Relaxed point defects in MgAl2O4 (Cmcm)

Each is one defect in a periodic cell, named by the atoms that it adds and removes. Nearby atoms may have rearranged, and its site needn't be the most stable one. Unless it was free, the lattice is the bulk crystal's, which may come from another functional.

N in place of one O atom (Al32Mg16NO63, atomic moments summing to 0.7 μB), loosely relaxed in r2SCAN:
112
Lattice="-5.5507 9.1705 0 -5.5507 -9.1705 0 -5.5507 0 9.372" pbc="T T T"
O -6.941 -4.585 0.002
O -4.159 -4.585 0.002
Al -5.55 -5.819 0.68
Al -9.707 -1.244 0.694
Al -6.936 -1.231 0.68
Al -4.164 -1.229 0.679
Al -1.393 -1.243 0.692
Al -5.55 3.35 0.682
Al -2.775 3.35 0.682
Al -8.324 3.35 0.681
O -6.93 -7.069 1.032
O -8.322 -2.482 1.03
O -5.549 -2.478 1.028
O -2.777 -2.48 1.03
O -9.719 2.102 1.033
O -6.937 2.11 1.034
O -4.163 2.11 1.033
O -5.551 6.659 1.041
O -8.325 -5.029 2.34
O -5.549 -5.029 2.341
Mg -9.717 -3.567 2.342
Mg -6.937 -3.565 2.332
Mg -4.162 -3.564 2.335
O -9.715 -0.436 2.345
O -6.936 -0.443 2.343
O -4.163 -0.442 2.342
Mg -8.322 1.021 2.334
Mg -5.55 1.021 2.338
Mg -2.778 1.022 2.332
O -8.326 4.14 2.34
O -5.55 4.137 2.342
Mg -6.935 5.603 2.337
O -6.935 8.735 2.343
Mg -11.1 1.04 2.411
O -8.326 -2.477 3.648
O -5.55 -2.479 3.647
O -6.939 2.106 3.649
O -8.322 6.693 3.649
O -6.938 -7.059 3.656
O -11.1 -2.474 3.654
O -9.713 2.112 3.656
O -4.162 2.106 3.65
Al -8.327 -5.818 3.999
Al -12.489 -1.234 4.002
Al -9.712 -1.234 4.004
Al -6.938 -1.236 3.995
Al -4.16 -1.236 3.994
Al -5.55 3.349 3.998
Al -11.101 3.359 4.004
Al -8.324 3.352 4
O -9.713 -4.587 4.681
O -6.938 -4.588 4.683
O -11.1 0.004 4.68
O -8.326 -0.002 4.683
O -5.549 -0.007 4.688
O -2.774 -0.002 4.682
O -9.712 4.583 4.683
O -6.937 4.582 4.683
Al -11.1 -3.354 5.368
Al -8.327 -3.357 5.367
Al -5.549 -3.363 5.361
Al -12.491 1.231 5.373
Al -9.711 1.232 5.373
Al -6.939 1.229 5.364
Al -4.16 1.23 5.365
Al -8.323 5.813 5.368
O -8.327 -6.697 5.718
O -12.489 -2.111 5.717
O -9.711 -2.111 5.718
O -6.938 -2.118 5.711
O -11.101 2.474 5.719
O -8.323 2.473 5.719
O -5.55 2.469 5.713
O -9.712 7.054 5.711
O -9.716 -8.74 7.024
Mg -9.716 -5.608 7.031
O -11.101 -4.143 7.024
O -8.324 -4.146 7.026
Mg -13.873 -1.026 7.037
Mg -11.1 -1.027 7.028
Mg -8.328 -1.026 7.037
Mg -5.55 -1.045 6.955
O -12.486 0.438 7.025
O -9.714 0.438 7.024
O -6.935 0.431 7.022
Mg -12.487 3.56 7.033
Mg -9.713 3.561 7.034
Mg -6.934 3.562 7.028
O -11.101 5.025 7.024
O -8.325 5.024 7.026
O -11.1 -6.665 8.326
O -12.488 -2.116 8.334
O -9.712 -2.116 8.334
O -6.93 -2.108 8.334
O -13.873 2.477 8.336
O -11.1 2.471 8.337
O -8.328 2.476 8.337
O -9.72 7.063 8.334
Al -13.876 -3.356 8.685
Al -11.1 -3.355 8.683
Al -8.325 -3.356 8.686
Al -15.257 1.238 8.675
Al -12.488 1.225 8.688
Al -9.714 1.225 8.687
Al -6.943 1.238 8.673
Al -11.1 5.813 8.686
O -13.841 -0.003 9.369
O -11.101 -0.002 9.369
O -8.359 -0.003 9.369
O -12.491 4.579 9.364
O -9.71 4.578 9.363
N -11.1 9.168 9.369

N in place of one O atom (Al32Mg16NO63, charge +3), loosely relaxed in r2SCAN:
112
Lattice="-5.5507 9.1705 0 -5.5507 -9.1705 0 -5.5507 0 9.372" pbc="T T T"
O -8.355 0.01 0.055
Al -5.587 -5.817 0.645
Al -6.948 -1.251 0.682
Al -9.731 -1.247 0.693
Al -4.178 -1.223 0.675
Al -1.382 -1.239 0.686
Al -8.361 3.364 0.656
Al -2.795 3.369 0.698
Al -5.582 3.48 0.844
O -6.889 2.157 0.914
O -8.34 -2.489 1.036
O -5.548 -2.46 1.009
O -2.784 -2.464 1.015
O -9.74 2.12 1.037
O -4.275 2.176 0.995
O -5.564 6.686 1.035
O -6.989 -7.065 1.061
O -5.544 -4.954 2.243
Mg -8.302 0.988 2.205
Mg -6.948 -3.532 2.289
Mg -4.145 -3.517 2.268
O -9.712 -0.435 2.348
O -6.92 -0.445 2.322
O -4.154 -0.428 2.326
Mg -11.099 1.018 2.33
O -8.314 4.156 2.317
O -6.935 8.736 2.339
O -8.308 -5.038 2.368
Mg -9.686 -3.545 2.375
Mg -5.543 1.017 2.374
Mg -2.76 1.009 2.425
O -5.546 4.211 2.428
Mg -6.938 5.654 2.395
O -8.306 -2.488 3.649
O -5.532 -2.493 3.638
O -6.893 2.112 3.608
O -8.318 6.685 3.642
O -11.082 -2.463 3.659
O -4.09 2.121 3.667
O -9.748 2.188 3.687
O -6.782 -7.01 3.809
Al -11.068 3.496 3.822
Al -8.268 -5.811 4.049
Al -9.7 -1.258 3.979
Al -12.478 -1.234 3.989
Al -6.906 -1.249 3.976
Al -4.158 -1.244 3.985
Al -8.258 3.373 3.971
Al -5.5 3.358 4.032
O -8.304 -9.162 4.65
O -9.676 -4.581 4.72
O -6.874 -4.615 4.714
O -11.049 0.046 4.69
O -8.282 -0.021 4.655
O -5.528 0.002 4.673
O -9.731 4.522 4.732
O -6.928 4.584 4.691
Al -9.516 1.175 5.149
Al -5.534 -3.355 5.376
Al -11.085 -3.344 5.37
Al -8.317 -3.343 5.353
Al -12.503 1.127 5.441
Al -6.859 1.224 5.356
Al -4.12 1.223 5.384
Al -8.293 5.83 5.357
O -12.471 -2.103 5.7
O -9.694 -2.061 5.722
O -6.916 -2.119 5.709
O -8.261 2.451 5.669
O -5.507 2.471 5.719
O -9.699 7.047 5.71
O -8.246 -6.702 5.769
N -10.832 1.923 6.584
O -9.979 0.719 6.922
O -9.746 -8.742 7.031
Mg -9.736 -5.588 7.022
O -11.099 -4.124 7.024
O -8.369 -4.075 7.029
Mg -8.257 -1.166 7.014
Mg -13.952 -1.105 7.029
Mg -11.186 -1.105 7.036
Mg -5.569 -1.018 7.029
O -7.02 0.421 7.013
Mg -9.577 3.647 6.951
Mg -6.904 3.577 7.015
O -11.091 4.975 7.021
O -8.283 5.061 7.022
O -12.6 0.304 7.058
Mg -12.625 3.699 7.172
O -11.22 2.323 7.923
O -11.157 -6.7 8.333
O -9.727 -2.056 8.311
O -6.941 -2.117 8.334
O -13.938 2.465 8.33
O -8.394 2.467 8.335
O -9.723 7.05 8.339
O -12.504 -2.115 8.35
Al -13.875 -3.353 8.694
Al -11.113 -3.35 8.679
Al -8.353 -3.324 8.696
Al -12.614 1.146 8.666
Al -15.329 1.227 8.679
Al -6.979 1.228 8.677
Al -11.099 5.817 8.675
Al -9.699 1.226 8.816
O -9.714 -4.57 9.339
O -11.1 0.036 9.323
O -8.378 0.014 9.319
O -12.47 4.543 9.309
O -12.518 -4.595 9.358
O -5.585 0.001 9.365
O -9.758 4.559 9.37

N in place of one O atom (Al32Mg16NO63, charge +2, atomic moments summing to 0.7 μB), loosely relaxed in r2SCAN:
112
Lattice="-5.5507 9.1705 0 -5.5507 -9.1705 0 -5.5507 0 9.372" pbc="T T T"
O -6.951 -4.592 0.001
O -4.151 -4.592 0.002
O -11.101 -0.005 0.017
O -8.334 0.003 0.038
O -2.767 0.003 0.038
Al -5.551 -5.826 0.669
Al -9.723 -1.24 0.707
Al -6.939 -1.239 0.687
Al -4.162 -1.239 0.687
Al -1.379 -1.24 0.708
Al -8.327 3.351 0.677
Al -2.775 3.351 0.677
Al -5.551 3.476 0.833
O -6.847 2.157 0.913
O -4.255 2.157 0.913
O -8.334 -2.485 1.045
O -5.551 -2.466 1.031
O -2.768 -2.485 1.046
O -5.551 6.682 1.049
O -6.953 -7.064 1.07
O -9.699 2.106 1.069
O -5.551 -4.97 2.276
Mg -6.953 -3.536 2.289
Mg -4.149 -3.536 2.289
O -6.932 -0.441 2.335
O -4.169 -0.441 2.335
Mg -5.55 1.019 2.319
O -8.327 -5.039 2.351
Mg -9.7 -3.531 2.417
O -9.719 -0.439 2.368
Mg -11.101 1.018 2.393
Mg -8.326 0.993 2.353
Mg -2.774 0.993 2.355
O -8.326 4.132 2.351
O -5.55 4.204 2.421
Mg -6.952 5.64 2.415
O -6.932 8.732 2.369
O -6.95 2.106 3.624
O -4.151 2.106 3.624
O -11.101 -2.456 3.673
O -8.318 -2.483 3.659
O -5.551 -2.494 3.654
O -8.333 6.688 3.659
O -6.851 -7.012 3.791
O -9.801 2.159 3.791
Al -11.101 3.474 3.864
Al -8.333 -5.819 4.024
Al -12.49 -1.227 4.022
Al -9.712 -1.227 4.022
Al -6.927 -1.243 3.995
Al -4.174 -1.243 3.995
Al -5.551 3.346 4.028
Al -8.319 3.351 4.024
O -9.704 -4.586 4.695
O -6.903 -4.631 4.743
O -11.101 0.038 4.744
O -8.31 0.004 4.667
O -5.551 -0.004 4.682
O -2.791 0.004 4.667
O -9.748 4.54 4.742
O -6.948 4.584 4.696
Al -11.101 -3.351 5.383
Al -8.341 -3.34 5.371
Al -5.551 -3.343 5.386
Al -12.585 1.17 5.419
Al -9.616 1.169 5.418
Al -6.917 1.217 5.377
Al -4.184 1.217 5.377
Al -8.31 5.831 5.371
O -8.362 -6.701 5.738
O -12.488 -2.107 5.721
O -9.714 -2.107 5.721
O -6.938 -2.117 5.724
O -8.289 2.469 5.737
O -5.55 2.469 5.713
O -9.713 7.053 5.724
N -11.101 2.24 6.362
O -9.718 -8.744 7.037
Mg -9.741 -5.615 7.033
O -11.101 -4.146 7.034
O -8.377 -4.098 7.037
Mg -13.91 -1.085 7.032
Mg -11.101 -1.058 7.032
Mg -8.292 -1.085 7.033
Mg -5.551 -1.023 7.041
O -12.545 0.352 7.043
O -9.658 0.353 7.043
O -6.934 0.426 7.036
Mg -6.911 3.556 7.034
Mg -12.627 3.677 7.048
Mg -9.576 3.677 7.046
O -11.101 5.001 7.03
O -8.275 5.073 7.037
O -11.102 2.316 7.808
O -6.938 -2.117 8.349
O -13.886 2.46 8.334
O -8.317 2.46 8.334
O -9.714 7.053 8.349
O -11.101 -6.705 8.356
O -12.487 -2.109 8.355
O -9.715 -2.109 8.355
Al -11.101 -3.355 8.687
Al -13.863 -3.339 8.704
Al -8.34 -3.339 8.704
Al -15.28 1.214 8.695
Al -12.565 1.153 8.673
Al -9.638 1.154 8.674
Al -6.923 1.214 8.695
Al -11.101 5.823 8.688
O -11.101 0.033 9.339
O -12.456 4.548 9.338
O -9.748 4.548 9.338

N in place of one O atom (Al72Mg36NO143, charge -1), relaxed in r2SCAN:
252
Lattice="-5.5507 -9.1705 -9.372 -5.5507 -9.1705 9.372 -9.7137 4.5852 -9.372" pbc="T T T"
O -13.855 -5.043 -16.379
O -15.265 -7.067 -15.081
O -13.867 -2.481 -15.091
Al -13.879 -5.82 -14.736
O -15.265 -4.603 -14.026
O -12.483 -4.591 -14.043
Al -15.266 -7.944 -13.37
Al -12.487 -7.944 -13.372
Al -13.878 -3.36 -13.38
Al -11.101 -3.355 -13.37
O -13.875 -6.703 -13.021
O -11.1 -6.698 -13.024
O -12.488 -2.113 -13.022
Mg -16.657 -10.2 -11.709
O -15.267 -8.735 -11.713
O -12.492 -8.736 -11.715
Mg -15.263 -5.605 -11.725
Mg -12.485 -5.61 -11.717
Mg -9.706 -5.615 -11.709
O -13.874 -4.146 -11.713
O -11.096 -4.149 -11.712
Mg -11.103 -1.024 -11.713
O -18.041 -11.28 -10.4
O -13.878 -6.698 -10.404
O -11.102 -6.699 -10.404
O -8.325 -6.696 -10.401
O -12.49 -2.116 -10.403
O -9.713 -2.117 -10.402
Al -15.265 -7.94 -10.057
Al -12.488 -7.944 -10.057
Al -9.703 -7.945 -10.057
Al -13.876 -3.356 -10.057
Al -11.101 -3.358 -10.056
Al -8.323 -3.356 -10.056
Al -9.714 1.22 -10.054
Al -19.465 -12.55 -10.038
Al -6.9 -7.965 -10.039
O -16.65 -9.167 -9.371
O -13.881 -9.171 -9.372
O -11.117 -9.172 -9.371
O -8.375 -9.172 -9.372
O -12.491 -4.588 -9.372
O -9.717 -4.586 -9.372
O -6.942 -4.569 -9.368
O -11.106 -0.019 -9.376
O -8.323 -0.017 -9.376
Al -18.036 -10.4 -8.686
Al -15.262 -10.401 -8.684
Al -12.486 -10.4 -8.687
Al -9.702 -10.399 -8.688
Al -13.877 -5.818 -8.686
Al -11.103 -5.82 -8.687
Al -8.33 -5.817 -8.687
Al -12.488 -1.233 -8.687
Al -9.715 -1.234 -8.684
O -19.413 -11.612 -8.331
O -16.643 -11.639 -8.335
O -13.873 -11.642 -8.338
O -11.101 -11.644 -8.34
O -15.266 -7.059 -8.338
O -12.493 -7.061 -8.339
O -9.723 -7.058 -8.336
O -6.953 -7.028 -8.331
O -13.877 -2.476 -8.339
O -11.103 -2.481 -8.337
O -8.328 -2.476 -8.338
O -9.715 2.061 -8.333
Mg -5.551 -8.213 -7.209
O -16.645 -14.193 -7.023
Mg -18.045 -12.733 -7.027
Mg -15.266 -12.727 -7.028
Mg -12.487 -12.727 -7.027
O -18.033 -9.602 -7.027
O -15.262 -9.606 -7.026
O -12.491 -9.608 -7.027
O -9.721 -9.61 -7.023
O -6.962 -9.629 -7.008
Mg -8.323 -8.15 -7.03
Mg -16.65 -8.142 -7.02
Mg -13.877 -8.143 -7.02
Mg -11.101 -8.147 -7.031
O -13.876 -5.027 -7.03
O -11.103 -5.025 -7.031
O -8.334 -5.019 -7.028
O -5.552 -5.015 -7.031
Mg -12.491 -3.564 -7.024
Mg -9.717 -3.561 -7.027
Mg -6.942 -3.562 -7.032
O -12.486 -0.438 -7.03
O -9.715 -0.445 -7.027
O -6.944 -0.438 -7.029
Mg -11.099 1.036 -7.048
Mg -8.332 1.036 -7.048
O -8.329 -11.651 -5.711
O -16.649 -11.643 -5.714
O -13.878 -11.641 -5.715
O -11.103 -11.644 -5.716
O -15.264 -7.056 -5.713
O -12.489 -7.059 -5.719
O -9.716 -7.061 -5.717
O -6.947 -7.067 -5.719
O -13.873 -2.469 -5.722
O -11.099 -2.474 -5.719
O -8.326 -2.475 -5.718
O -5.552 -2.474 -5.722
O -6.937 2.104 -5.712
Al -16.655 -14.987 -5.37
Al -18.041 -10.402 -5.372
Al -15.266 -10.393 -5.364
Al -12.49 -10.398 -5.368
Al -9.713 -10.402 -5.37
Al -6.938 -10.406 -5.365
Al -13.879 -5.812 -5.363
Al -11.102 -5.817 -5.373
Al -8.324 -5.82 -5.375
Al -5.55 -5.844 -5.394
Al -12.486 -1.227 -5.373
Al -9.713 -1.23 -5.371
Al -6.939 -1.231 -5.372
O -15.263 -13.754 -4.684
O -12.489 -13.751 -4.692
O -9.714 -13.753 -4.689
O -16.652 -9.167 -4.682
O -13.876 -9.167 -4.683
O -11.102 -9.171 -4.682
O -8.332 -9.176 -4.671
O -12.483 -4.58 -4.701
O -9.713 -4.585 -4.689
O -6.939 -4.59 -4.688
O -4.164 -4.589 -4.689
O -11.101 -0.003 -4.682
O -8.327 -0.005 -4.679
O -5.553 -0.002 -4.687
Al -13.876 -12.525 -3.999
Al -11.103 -12.526 -4
Al -8.33 -12.529 -3.998
Al -15.266 -7.912 -3.977
Al -12.491 -7.936 -3.996
Al -9.714 -7.94 -3.998
Al -6.936 -7.945 -4.008
Al -13.878 -3.351 -4.007
Al -11.102 -3.354 -4.001
Al -8.325 -3.358 -4.003
Al -5.55 -3.363 -4.007
Al -2.775 -3.354 -3.999
Al -4.161 1.231 -4.001
O -13.878 -15.86 -3.659
O -12.49 -11.281 -3.653
O -9.716 -11.282 -3.652
O -13.869 -6.689 -3.652
O -11.1 -6.695 -3.654
O -8.327 -6.697 -3.652
O -5.551 -6.7 -3.658
O -12.486 -2.105 -3.66
O -9.712 -2.113 -3.655
O -6.938 -2.115 -3.656
O -4.167 -2.113 -3.657
O -15.263 -11.282 -3.649
O -6.942 -11.287 -3.649
Mg -6.939 -5.613 -2.352
Mg -4.165 -5.614 -2.352
O -13.854 -4.127 -2.364
Mg -12.484 -14.792 -2.323
Mg -9.717 -14.792 -2.323
O -13.872 -13.318 -2.342
O -11.1 -13.311 -2.345
O -8.329 -13.318 -2.341
Mg -13.873 -10.194 -2.339
Mg -11.098 -10.195 -2.344
Mg -8.325 -10.192 -2.347
O -15.264 -8.741 -2.34
O -12.482 -8.737 -2.343
O -9.712 -8.731 -2.34
O -6.939 -8.729 -2.341
Mg -12.493 -5.606 -2.34
Mg -9.714 -5.609 -2.34
O -5.554 -4.151 -2.345
O -2.783 -4.154 -2.344
O -11.094 -4.146 -2.348
O -8.324 -4.148 -2.345
Mg -8.328 -1.029 -2.344
Mg -5.55 -1.029 -2.343
Mg -2.771 -1.023 -2.342
O -4.171 0.437 -2.348
Mg -15.264 -5.543 -2.165
O -11.101 -15.817 -1.038
O -12.487 -11.28 -1.033
O -9.712 -11.275 -1.034
O -6.938 -11.28 -1.032
O -13.862 -6.728 -1.04
O -11.093 -6.699 -1.035
O -8.322 -6.696 -1.032
O -5.55 -6.697 -1.033
O -9.715 -2.112 -1.031
O -6.943 -2.114 -1.033
O -4.172 -2.117 -1.037
O -1.402 -2.144 -1.04
Al -11.1 -12.522 -0.687
Al -8.328 -12.523 -0.684
Al -12.486 -7.939 -0.684
Al -9.712 -7.936 -0.684
Al -6.938 -7.938 -0.685
Al -11.113 -3.357 -0.683
Al -8.33 -3.357 -0.684
Al -5.553 -3.355 -0.687
Al -2.779 -3.356 -0.685
O -9.709 -13.737 0.005
O -11.098 -9.17 0
O -8.325 -9.168 0.001
O -5.551 -9.171 0
O -12.441 -4.585 0
O -9.698 -4.585 0
O -6.935 -4.585 0
O -4.166 -4.589 0
N 0 0 0.001
Al -11.102 -14.976 0.683
Al -12.492 -10.4 0.685
Al -9.715 -10.398 0.685
Al -6.939 -10.4 0.686
Al -13.915 -5.791 0.667
Al -11.113 -5.811 0.686
Al -8.328 -5.813 0.686
Al -5.55 -5.816 0.686
Al -1.35 -1.207 0.667
O -11.102 -11.639 1.031
O -8.326 -11.64 1.031
O -12.49 -7.06 1.03
O -9.713 -7.057 1.033
O -6.937 -7.059 1.033
O -2.775 -2.476 1.029
Mg -9.713 -12.732 2.341
O -9.719 -9.607 2.341
O -6.942 -9.61 2.342
Mg -11.109 -8.141 2.338
Mg -8.33 -8.146 2.346
O -8.324 -5.02 2.344
O -5.548 -5.021 2.342
Mg -4.158 -3.556 2.338
Mg -5.552 -8.151 2.354
O -6.941 -7.053 3.65
O -8.327 -11.643 3.651
O -9.716 -7.058 3.653
Al -9.714 -10.401 3.999
Al -6.937 -10.396 4.009
Al -8.328 -5.812 4.001
Al -5.55 -5.812 3.999
O -8.333 -9.165 4.672
O -5.551 -9.154 4.655
Al -6.937 -7.936 5.365
O -6.948 -11.275 5.72
O -5.55 -6.689 5.709
O -6.961 -8.713 7.008

N in place of one O atom (Al72Mg36NO143, charge +1), relaxed in r2SCAN:
252
Lattice="-5.5507 -9.1705 -9.372 -5.5507 -9.1705 9.372 -9.7137 4.5852 -9.372" pbc="T T T"
O -13.877 -5.01 -16.408
O -15.264 -7.055 -15.09
O -13.877 -2.468 -15.08
Al -13.877 -5.819 -14.732
O -12.495 -4.585 -14.062
Al -15.264 -7.94 -13.37
Al -12.489 -7.938 -13.372
Al -11.1 -3.355 -13.371
Al -13.873 -3.35 -13.363
O -13.878 -6.694 -13.022
O -11.102 -6.695 -13.024
O -12.486 -2.108 -13.021
Mg -16.651 -10.195 -11.714
O -15.264 -8.731 -11.715
O -12.489 -8.729 -11.716
Mg -15.264 -5.611 -11.704
Mg -12.488 -5.609 -11.71
Mg -9.714 -5.608 -11.715
O -13.878 -4.147 -11.713
O -11.101 -4.145 -11.715
Mg -11.099 -1.024 -11.713
O -18.041 -11.282 -10.4
O -13.877 -6.695 -10.405
O -11.102 -6.696 -10.403
O -8.326 -6.695 -10.4
O -12.489 -2.109 -10.405
O -9.713 -2.109 -10.404
Al -19.412 -12.513 -10.07
Al -15.264 -7.94 -10.057
Al -12.493 -7.94 -10.056
Al -9.722 -7.942 -10.053
Al -6.954 -7.926 -10.068
Al -13.876 -3.354 -10.056
Al -11.102 -3.354 -10.057
Al -8.327 -3.353 -10.057
Al -9.712 1.224 -10.057
O -16.653 -9.172 -9.37
O -13.879 -9.172 -9.37
O -11.11 -9.17 -9.372
O -8.357 -9.17 -9.372
O -12.489 -4.585 -9.371
O -9.714 -4.585 -9.371
O -6.94 -4.589 -9.366
O -11.102 0.004 -9.377
Al -18.035 -10.398 -8.69
Al -15.263 -10.402 -8.686
Al -12.491 -10.402 -8.686
Al -9.72 -10.397 -8.689
Al -13.878 -5.818 -8.687
Al -11.105 -5.815 -8.686
Al -8.333 -5.811 -8.691
Al -12.49 -1.232 -8.687
Al -9.714 -1.232 -8.686
O -19.445 -11.66 -8.327
O -16.654 -11.645 -8.339
O -13.877 -11.647 -8.339
O -11.1 -11.645 -8.341
O -15.266 -7.061 -8.34
O -12.489 -7.061 -8.339
O -9.714 -7.057 -8.339
O -6.923 -7.073 -8.327
O -13.876 -2.474 -8.339
O -11.101 -2.473 -8.339
O -8.326 -2.474 -8.34
O -9.713 2.086 -8.328
O -16.652 -14.198 -7.027
Mg -18.028 -12.723 -7.029
Mg -15.261 -12.733 -7.029
Mg -12.489 -12.732 -7.032
O -18.044 -9.618 -7.029
O -15.267 -9.614 -7.029
O -12.489 -9.612 -7.028
O -9.713 -9.612 -7.027
O -6.938 -9.594 -7.034
Mg -13.88 -8.151 -7.036
Mg -16.653 -8.15 -7.035
Mg -11.106 -8.147 -7.03
Mg -8.339 -8.136 -7.028
O -13.878 -5.024 -7.03
O -11.101 -5.025 -7.027
O -8.325 -5.032 -7.029
O -5.552 -5.027 -7.024
Mg -12.49 -3.561 -7.033
Mg -9.714 -3.56 -7.028
Mg -6.939 -3.561 -7.027
O -12.49 -0.442 -7.029
O -9.714 -0.447 -7.027
O -6.938 -0.442 -7.029
Mg -11.1 1.015 -7.021
Mg -8.328 1.015 -7.021
Mg -5.552 -8.114 -6.919
O -16.653 -11.649 -5.718
O -13.875 -11.649 -5.72
O -11.099 -11.647 -5.72
O -8.323 -11.642 -5.722
O -15.265 -7.062 -5.725
O -12.486 -7.063 -5.722
O -9.713 -7.061 -5.717
O -6.939 -7.052 -5.707
O -13.878 -2.477 -5.721
O -11.103 -2.476 -5.718
O -8.326 -2.477 -5.718
O -5.551 -2.474 -5.718
O -6.941 2.115 -5.721
Al -16.651 -14.988 -5.368
Al -18.037 -10.401 -5.366
Al -15.263 -10.408 -5.373
Al -12.488 -10.405 -5.372
Al -9.713 -10.402 -5.369
Al -6.938 -10.404 -5.361
Al -13.873 -5.821 -5.381
Al -11.101 -5.817 -5.37
Al -8.329 -5.814 -5.364
Al -5.551 -5.799 -5.356
Al -12.49 -1.232 -5.372
Al -9.714 -1.234 -5.369
Al -6.939 -1.231 -5.371
O -15.264 -13.759 -4.683
O -12.488 -13.759 -4.683
O -9.712 -13.757 -4.685
O -16.653 -9.174 -4.689
O -13.876 -9.174 -4.689
O -11.1 -9.171 -4.685
O -8.32 -9.17 -4.69
O -5.551 -9.163 -4.695
O -15.264 -4.593 -4.676
O -12.495 -4.587 -4.681
O -9.714 -4.585 -4.687
O -6.939 -4.582 -4.682
O -4.162 -4.582 -4.681
O -11.102 0.001 -4.686
O -8.327 0.003 -4.688
O -5.551 0.003 -4.688
Al -13.876 -12.525 -4.001
Al -11.101 -12.523 -4.003
Al -8.325 -12.524 -4
Al -15.264 -7.957 -4.015
Al -12.486 -7.942 -4.007
Al -9.714 -7.939 -4.001
Al -6.941 -7.935 -3.991
Al -13.876 -3.352 -4.01
Al -11.101 -3.354 -4.002
Al -8.327 -3.351 -3.999
Al -2.778 -3.355 -4.005
Al -5.552 -3.348 -3.998
Al -4.164 1.232 -4.003
O -15.263 -11.282 -3.653
O -12.489 -11.28 -3.653
O -9.711 -11.28 -3.653
O -13.876 -6.704 -3.664
O -11.102 -6.695 -3.654
O -9.716 -2.109 -3.651
O -6.94 -2.107 -3.651
O -4.162 -2.107 -3.653
O -13.874 -15.871 -3.65
O -6.937 -11.28 -3.65
O -8.328 -6.693 -3.649
O -5.55 -6.694 -3.647
O -12.492 -2.114 -3.649
Mg -15.263 -5.642 -2.453
Mg -12.487 -14.771 -2.35
Mg -9.715 -14.771 -2.35
O -13.877 -13.314 -2.342
O -11.101 -13.309 -2.344
O -8.324 -13.315 -2.342
Mg -13.875 -10.195 -2.344
Mg -11.1 -10.196 -2.343
Mg -8.325 -10.195 -2.338
O -15.263 -8.729 -2.347
O -12.49 -8.724 -2.342
O -9.714 -8.731 -2.344
O -6.937 -8.732 -2.341
Mg -12.476 -5.62 -2.341
Mg -9.709 -5.609 -2.342
Mg -6.935 -5.606 -2.335
Mg -4.161 -5.607 -2.336
O -13.877 -4.162 -2.337
O -11.102 -4.145 -2.344
O -8.325 -4.144 -2.343
O -5.548 -4.142 -2.342
O -2.77 -4.138 -2.342
Mg -8.326 -1.024 -2.339
Mg -5.554 -1.023 -2.342
Mg -2.788 -1.033 -2.34
O -4.163 0.442 -2.344
O -11.102 -15.843 -1.043
O -12.488 -11.282 -1.032
O -9.713 -11.283 -1.032
O -6.938 -11.282 -1.033
O -13.892 -6.683 -1.044
O -11.101 -6.699 -1.033
O -8.325 -6.696 -1.032
O -5.549 -6.695 -1.031
O -9.714 -2.111 -1.031
O -6.937 -2.109 -1.033
O -4.161 -2.112 -1.032
O -1.369 -2.096 -1.044
Al -11.101 -12.524 -0.685
Al -8.324 -12.524 -0.684
Al -12.481 -7.946 -0.68
Al -9.71 -7.941 -0.685
Al -6.937 -7.939 -0.684
Al -11.094 -3.359 -0.682
Al -8.323 -3.354 -0.685
Al -5.552 -3.354 -0.685
Al -2.78 -3.359 -0.681
O -9.712 -13.76 0.005
O -13.874 -9.167 -0.005
O -11.101 -9.171 0
O -8.326 -9.171 0
O -5.55 -9.171 0
O -12.458 -4.587 0
O -9.705 -4.586 0.001
O -6.935 -4.585 -0.001
O -4.161 -4.584 -0.002
N 0 0 0.001
Al -11.102 -14.98 0.686
Al -12.487 -10.403 0.686
Al -9.712 -10.402 0.686
Al -6.938 -10.402 0.685
Al -13.86 -5.83 0.697
Al -11.093 -5.814 0.682
Al -8.322 -5.816 0.685
Al -5.55 -5.816 0.686
Al -1.402 -1.244 0.699
O -11.101 -11.647 1.033
O -8.326 -11.648 1.034
O -12.488 -7.061 1.029
O -9.712 -7.06 1.032
O -6.938 -7.061 1.034
O -2.774 -2.475 1.029
Mg -9.716 -12.732 2.342
O -9.713 -9.611 2.344
O -6.937 -9.609 2.342
Mg -11.101 -8.148 2.344
Mg -8.326 -8.147 2.339
Mg -5.551 -8.145 2.333
O -8.326 -5.027 2.345
O -5.551 -5.025 2.343
Mg -4.164 -3.562 2.342
O -8.329 -11.648 3.65
O -9.713 -7.061 3.653
O -6.937 -7.062 3.651
Al -9.715 -10.401 4
Al -6.942 -10.406 3.992
Al -8.325 -5.818 4.001
Al -5.55 -5.816 3.999
O -8.32 -9.171 4.691
Al -6.938 -7.938 5.361
O -6.938 -11.288 5.709
O -5.551 -6.701 5.719
O -6.938 -8.746 7.037
